Relaxed point defects in TiTaAl2 (Pmmn)

Each is one defect in a periodic cell, named by the atoms that it adds and removes. Nearby atoms may have rearranged, and its site needn't be the most stable one. Unless it was free, the lattice is the bulk crystal's, which may come from another functional.

One Ti vacancy (Al32Ta16Ti15), relaxed in r2SCAN:
63
Lattice="9.2886 -5.6938 0 18.5771 0 0 -9.2886 11.3877 9.83" pbc="T T T"
Ta 10.45 -1.421 0.736
Ta 19.738 -1.426 0.736
Ti 15.004 -4.27 0.762
Ti 19.738 -4.27 0.788
Ti 24.472 -4.27 0.762
Ta 5.805 -1.423 0.759
Ta 15.094 -1.423 0.759
Al 8.185 -2.875 1.659
Al 12.714 -2.875 1.659
Al 17.401 -2.871 1.678
Al 22.076 -2.871 1.678
Al 3.425 0.028 1.659
Al 8.112 0.024 1.678
Al 12.787 0.024 1.678
Al 17.474 0.028 1.659
Al 5.81 -0.006 3.23
Al 10.45 -0.018 3.233
Al 15.09 -0.006 3.23
Al 19.738 0.012 3.196
Al 1.161 2.835 3.196
Al 5.81 2.853 3.23
Al 10.45 2.865 3.233
Al 15.09 2.853 3.23
Ti -1.158 4.252 4.095
Ti 3.48 4.252 4.095
Ti 8.13 4.288 4.095
Ti 12.769 4.288 4.095
Ta 3.511 1.423 4.166
Ta 8.152 1.423 4.178
Ta 12.748 1.423 4.178
Ta 17.388 1.423 4.166
Ti 5.83 1.423 5.715
Ti 15.07 1.423 5.715
Ti 19.738 1.423 5.659
Ta 1.161 4.265 5.651
Ta 5.805 4.27 5.666
Ta 10.45 4.275 5.651
Ta 15.094 4.27 5.666
Ti 10.45 1.423 5.79
Al 3.488 2.83 6.596
Al 8.133 2.842 6.593
Al 12.766 2.842 6.593
Al 17.411 2.83 6.596
Al -1.155 5.698 6.593
Al 3.478 5.698 6.593
Al 8.123 5.711 6.596
Al 12.776 5.711 6.596
Al 10.45 5.699 8.144
Al 10.45 8.535 8.144
Al 1.161 5.637 8.166
Al 5.781 5.688 8.152
Al 15.119 5.688 8.152
Al -3.458 8.546 8.152
Al 5.781 8.546 8.152
Al 1.161 8.597 8.166
Ti -5.801 9.969 9.039
Ti -1.165 9.96 9.039
Ti 3.488 9.96 9.039
Ti 8.123 9.969 9.039
Ta -1.072 7.117 9.053
Ta 3.394 7.117 9.053
Ta 8.103 7.117 9.094
Ta 12.796 7.117 9.094

One Ta vacancy (Al32Ta15Ti16), relaxed in r2SCAN:
63
Lattice="9.2886 -5.6938 0 18.5771 0 0 -9.2886 11.3877 9.83" pbc="T T T"
Ta 5.903 -1.423 0.738
Ta 14.996 -1.423 0.738
Ta 19.738 -1.423 0.749
Ti 10.45 -4.254 0.756
Ti 15.094 -4.27 0.804
Ti 19.738 -4.286 0.756
Ti 24.383 -4.27 0.804
Al 8.16 -2.873 1.667
Al 12.739 -2.873 1.667
Al 17.402 -2.841 1.677
Al 22.074 -2.841 1.677
Al 3.497 -0.006 1.677
Al 8.16 0.026 1.667
Al 12.739 0.026 1.667
Al 17.402 -0.006 1.677
Al 5.807 -0.022 3.233
Al 10.45 -0.011 3.222
Al 15.093 -0.022 3.233
Al 19.738 -0.008 3.238
Al 1.161 2.858 3.222
Al 5.804 2.869 3.233
Al 10.45 2.855 3.238
Al 15.095 2.869 3.233
Ta 3.49 1.435 4.142
Ta 8.121 1.412 4.142
Ta 12.778 1.412 4.142
Ta 17.41 1.435 4.142
Ti -1.182 4.27 4.111
Ti 3.504 4.27 4.111
Ti 8.15 4.27 4.151
Ti 12.749 4.27 4.151
Ta 1.161 4.27 5.622
Ti 5.805 1.423 5.723
Ti 10.45 1.43 5.691
Ti 15.094 1.423 5.723
Ti 19.738 1.417 5.691
Ta 5.81 4.27 5.666
Ta 15.09 4.27 5.666
Ta 10.45 4.27 5.756
Al 3.483 2.843 6.59
Al 8.129 2.836 6.603
Al 12.771 2.836 6.603
Al 17.416 2.843 6.59
Al -1.161 5.698 6.59
Al 3.483 5.698 6.59
Al 8.129 5.705 6.603
Al 12.771 5.705 6.603
Al 1.161 5.664 8.139
Al 10.45 8.57 8.139
Al 5.839 5.67 8.151
Al 10.45 5.749 8.175
Al 15.061 5.67 8.151
Al 1.161 8.485 8.175
Al -3.45 8.565 8.151
Al 5.772 8.565 8.151
Ta -1.173 7.106 9.067
Ta 3.495 7.106 9.067
Ta 8.116 7.128 9.067
Ta 12.783 7.128 9.067
Ti -5.777 9.964 9.052
Ti -1.026 9.964 9.06
Ti 3.349 9.964 9.06
Ti 8.099 9.964 9.052

One Al vacancy (Al31Ta16Ti16), relaxed in r2SCAN:
63
Lattice="9.2886 -5.6938 0 18.5771 0 0 -9.2886 11.3877 9.83" pbc="T T T"
Ti 15.084 -4.507 0.795
Ti 19.738 -4.488 0.823
Ti 24.391 -4.507 0.795
Ta 5.793 -1.673 0.785
Ta 15.106 -1.673 0.785
Ta 10.449 -1.649 0.776
Ti 10.449 -4.491 0.875
Ta 19.738 -1.639 0.893
Al 8.117 -2.977 1.665
Al 12.781 -2.977 1.665
Al 17.402 -3.027 1.669
Al 22.074 -3.027 1.669
Al 3.469 -0.144 1.661
Al 8.119 -0.135 1.651
Al 12.779 -0.135 1.651
Al 17.429 -0.144 1.661
Al 5.81 -0.175 3.218
Al 10.449 -0.157 3.246
Al 15.088 -0.175 3.218
Al 5.806 2.709 3.248
Al 15.092 2.709 3.248
Al 1.161 2.719 3.279
Al 10.449 2.679 3.283
Ta 19.738 -0.118 3.546
Ta 3.484 1.199 4.082
Ta 8.12 1.19 4.146
Ta 12.779 1.19 4.146
Ta 17.414 1.199 4.082
Ti 8.144 4.035 4.09
Ti 12.754 4.035 4.09
Ti -1.165 4.051 4.122
Ti 3.486 4.051 4.122
Ti 5.776 1.568 5.716
Ti 10.449 1.564 5.733
Ti 15.122 1.568 5.716
Ta 5.87 4.423 5.696
Ta 15.028 4.423 5.696
Ta 1.161 4.465 5.722
Ti 19.738 1.653 5.758
Al 8.21 5.734 6.537
Al 12.688 5.734 6.537
Al 3.503 2.948 6.579
Al 8.109 2.877 6.575
Al 12.789 2.877 6.575
Al 17.395 2.948 6.579
Al -1.194 5.771 6.607
Al 3.515 5.771 6.607
Al 5.808 5.748 8.172
Al 10.449 5.741 8.21
Al 15.09 5.748 8.172
Al 1.161 5.768 8.211
Al -3.483 8.621 8.151
Al 1.161 8.621 8.174
Al 5.805 8.621 8.151
Al 10.449 8.657 8.199
Ta -1.159 7.289 9.047
Ta 3.48 7.289 9.047
Ta 8.137 7.264 8.997
Ta 12.761 7.264 8.997
Ti -5.811 10.121 9.049
Ti -1.187 10.122 9.019
Ti 3.509 10.122 9.019
Ti 8.133 10.121 9.049
